Relaxed structures from a DFT study of the aqueous equilibrium C6H8N3O2⁻ ⇌ C6H7N3O2²⁻ + H⁺; ligand, in any protonation state: L-histidinate

They can include metastable forms and fragments. Learned potentials proposed many of the starting structures.

A dissolved species (6 C, 7 H, 3 N and 2 O atoms, charge -2, singlet), relaxed in B3LYP-D4 in a continuum of water:
18
pbc="F F F"
N 0.833 -0.281 2.023
C 1.277 -0.71 0.699
C 0.076 -1.272 -0.102
C -0.938 -0.234 -0.483
C -1.144 0.369 -1.721
N -2.134 1.318 -1.607
C -2.48 1.253 -0.306
N -1.802 0.343 0.423
C 1.998 0.37 -0.148
O 1.923 1.579 0.205
O 2.621 -0.044 -1.17
H 0.024 0.338 1.922
H 1.564 0.265 2.481
H 2.006 -1.529 0.824
H 0.461 -1.753 -1.013
H -0.387 -2.063 0.512
H -0.639 0.164 -2.667
H -3.26 1.887 0.126

A dissolved species (6 C, 7 H, 3 N and 2 O atoms, charge -2, singlet), relaxed in B3LYP-D4 in a continuum of water:
18
pbc="F F F"
N 0.852 -1.471 -0.984
C 1.316 -0.534 0.039
C 0.171 0.044 0.923
C -0.88 0.757 0.129
C -2.136 0.305 -0.267
N -2.746 1.268 -1.038
C -1.831 2.257 -1.079
N -0.69 2.013 -0.401
C 2.365 -1.185 0.958
O 2.285 -2.428 1.169
O 3.219 -0.418 1.49
H 0.027 -1.077 -1.442
H 0.539 -2.331 -0.528
H 1.806 0.316 -0.464
H 0.618 0.725 1.667
H -0.29 -0.792 1.476
H -2.621 -0.645 -0.03
H -2.004 3.194 -1.618

A dissolved species (6 C, 7 H, 3 N and 2 O atoms, charge -2, singlet), relaxed in B3LYP-D4 in a continuum of water:
18
pbc="F F F"
N -0.095 -1.216 -1.621
C 0.093 0.217 -1.383
C 0.729 0.539 0
C -0.108 0.082 1.157
C -0.936 0.835 1.984
N -1.565 0.002 2.881
C -1.096 -1.218 2.556
N -0.219 -1.241 1.531
C 0.956 0.857 -2.487
O 1.829 0.14 -3.052
O 0.766 2.084 -2.726
H -0.38 -1.656 -0.742
H 0.81 -1.625 -1.862
H -0.891 0.714 -1.41
H 0.877 1.628 0.072
H 1.729 0.069 0.033
H -1.1 1.915 1.98
H -1.399 -2.125 3.088

A dissolved species (6 C, 7 H, 3 N and 2 O atoms, charge -2, singlet), relaxed in B3LYP-D4 in a continuum of water:
18
pbc="F F F"
N 0.745 -1.596 -0.932
C 1.266 -0.627 0.033
C 0.175 0.033 0.914
C -0.883 0.745 0.118
C -0.746 1.565 -1.001
N -1.988 2.014 -1.391
C -2.82 1.448 -0.495
N -2.22 0.673 0.433
C 2.32 -1.268 0.956
O 2.217 -2.499 1.216
O 3.203 -0.501 1.437
H -0.047 -1.177 -1.424
H 0.378 -2.406 -0.428
H 1.776 0.174 -0.527
H 0.673 0.725 1.618
H -0.306 -0.747 1.529
H 0.163 1.844 -1.537
H -3.904 1.601 -0.52

A dissolved species with 12 outer waters (6 C, 31 H, 3 N and 14 O atoms, charge -2, singlet), relaxed in B3LYP-D4 in a continuum of water:
54
pbc="F F F"
N -1.329 -1.057 -0.724
C -0.665 -0.229 0.282
C -1.613 0.739 1.038
C -2.268 1.722 0.122
C -3.569 1.76 -0.351
N -3.696 2.817 -1.228
C -2.478 3.38 -1.25
N -1.574 2.761 -0.466
C 0.098 -1.093 1.292
O -0.246 -2.296 1.452
O 1.03 -0.527 1.939
H -1.859 -0.462 -1.366
H -1.999 -1.687 -0.279
H 0.083 0.385 -0.237
H -1.025 1.268 1.805
H -2.383 0.148 1.56
H -4.404 1.099 -0.114
H -2.235 4.253 -1.86
O 2.164 0.219 -2.042
H 2.283 0.537 -1.116
H 1.733 -0.666 -1.974
O 4.902 0.143 0.724
H 5.491 0.633 1.318
H 4.093 0.704 0.645
O 0.023 -3.41 3.997
H 0.665 -4.139 3.869
H -0.034 -2.988 3.108
O 3.454 -1.815 2.162
H 2.579 -1.359 2.178
H 4.034 -1.2 1.66
O -2.476 0.723 -3.419
H -3.027 1.275 -2.839
H -1.559 1.036 -3.236
O 0.783 -2.192 -1.987
H 0.543 -2.395 -2.904
H -0.068 -1.836 -1.564
O -5.896 3.561 -2.589
H -5.06 3.272 -2.089
H -5.864 3.075 -3.426
O 0.013 1.801 -2.754
H -0.355 2.126 -1.905
H 0.777 1.224 -2.506
O 2.056 -3.927 1.044
H 1.197 -3.459 1.122
H 2.698 -3.239 1.34
O 0.893 3.552 0.324
H 1.221 4.157 -0.357
H -0.031 3.274 0.007
O 1.886 -5.463 3.309
H 2.017 -4.967 2.46
H 2.729 -5.376 3.78
O 2.445 1.299 0.517
H 1.896 0.697 1.082
H 1.926 2.14 0.445

A dissolved species with 12 outer waters (6 C, 31 H, 3 N and 14 O atoms, charge -2, singlet), relaxed in B3LYP-D4 in a continuum of water:
54
pbc="F F F"
N -0.275 -0.244 -1.824
C -0.07 0.275 -0.471
C -1.313 0.122 0.449
C -2.49 0.91 -0.033
C -3.602 0.502 -0.752
N -4.4 1.597 -1.003
C -3.748 2.622 -0.435
N -2.589 2.274 0.162
C 1.13 -0.381 0.209
O 1.45 -1.563 -0.106
O 1.729 0.295 1.097
H -1.035 0.279 -2.264
H -0.592 -1.216 -1.783
H 0.16 1.345 -0.555
H -1.038 0.441 1.466
H -1.574 -0.948 0.497
H -3.87 -0.501 -1.087
H -4.121 3.649 -0.451
O 4.095 -0.479 2.219
H 3.244 -0.178 1.809
H 4.038 -0.193 3.143
O 0.797 -0.196 3.77
H 0.906 -1.17 3.846
H 1.094 0.004 2.861
O 2.91 -2.981 1.755
H 2.359 -2.546 1.061
H 3.495 -2.243 2.035
O -0.355 3.906 -0.601
H 0.294 3.641 0.085
H -1.148 3.368 -0.361
O -6.719 1.672 -2.353
H -5.85 1.641 -1.822
H -7.417 1.542 -1.694
O 1.967 -0.329 -3.41
H 1.159 -0.249 -2.813
H 2.684 -0.64 -2.817
O -1.504 3.056 2.555
H -1.743 3.977 2.735
H -1.929 2.845 1.668
O 1.282 -2.778 -4.39
H 1.53 -1.853 -4.122
H 0.503 -2.674 -4.958
O 1.148 -2.983 3.846
H 1.625 -3.289 4.632
H 1.807 -3.049 3.106
O 1.138 2.945 1.646
H 0.245 2.952 2.062
H 1.317 1.998 1.436
O 0.601 -3.63 -1.775
H 0.854 -2.86 -1.221
H 0.814 -3.356 -2.694
O 3.84 -1.43 -1.55
H 4.095 -2.315 -1.851
H 3.073 -1.581 -0.956

A dissolved species with 12 outer waters (6 C, 31 H, 3 N and 14 O atoms, charge -2, singlet), relaxed in B3LYP-D4 in a continuum of water:
54
pbc="F F F"
N -0.932 -0.653 -0.435
C -0.224 0.438 0.238
C -1.164 1.416 0.993
C -2.099 2.14 0.075
C -3.432 1.896 -0.212
N -3.861 2.803 -1.156
C -2.781 3.557 -1.409
N -1.687 3.205 -0.702
C 0.836 -0.097 1.2
O 0.691 -1.262 1.682
O 1.806 0.659 1.483
H -1.63 -0.255 -1.067
H -1.453 -1.207 0.25
H 0.312 1.011 -0.531
H -0.544 2.138 1.546
H -1.741 0.838 1.733
H -4.095 1.138 0.208
H -2.784 4.386 -2.121
O 2.3 2.982 0.072
H 1.606 3.628 0.336
H 2.092 2.16 0.579
O 0.684 2.878 -2.296
H 1.363 2.841 -1.59
H -0.151 3.003 -1.783
O 0.187 4.757 0.56
H 0.337 5.566 0.049
H -0.501 4.243 0.038
O 4.17 -0.805 1.82
H 3.372 -0.227 1.766
H 3.934 -1.55 1.235
O -0.855 -4.454 -1.186
H -0.262 -3.733 -1.521
H -0.378 -5.278 -1.371
O 1.746 -0.581 -3.697
H 1.396 -1.229 -3.036
H 2.064 -1.128 -4.43
O -0.6 -3.729 1.512
H -0.258 -2.809 1.478
H -0.712 -3.997 0.571
O -6.293 3.026 -2.27
H -5.378 2.951 -1.829
H -6.823 3.556 -1.656
O 1.906 -4.706 2.335
H 2.153 -3.938 2.896
H 0.988 -4.483 2.053
O 2.62 -2.791 0.279
H 2.579 -3.642 0.761
H 1.973 -2.249 0.779
O 0.728 -2.302 -1.804
H 0.118 -1.675 -1.283
H 1.453 -2.522 -1.18
O 2.343 -2.221 3.669
H 3.187 -1.862 3.335
H 1.695 -1.829 3.033
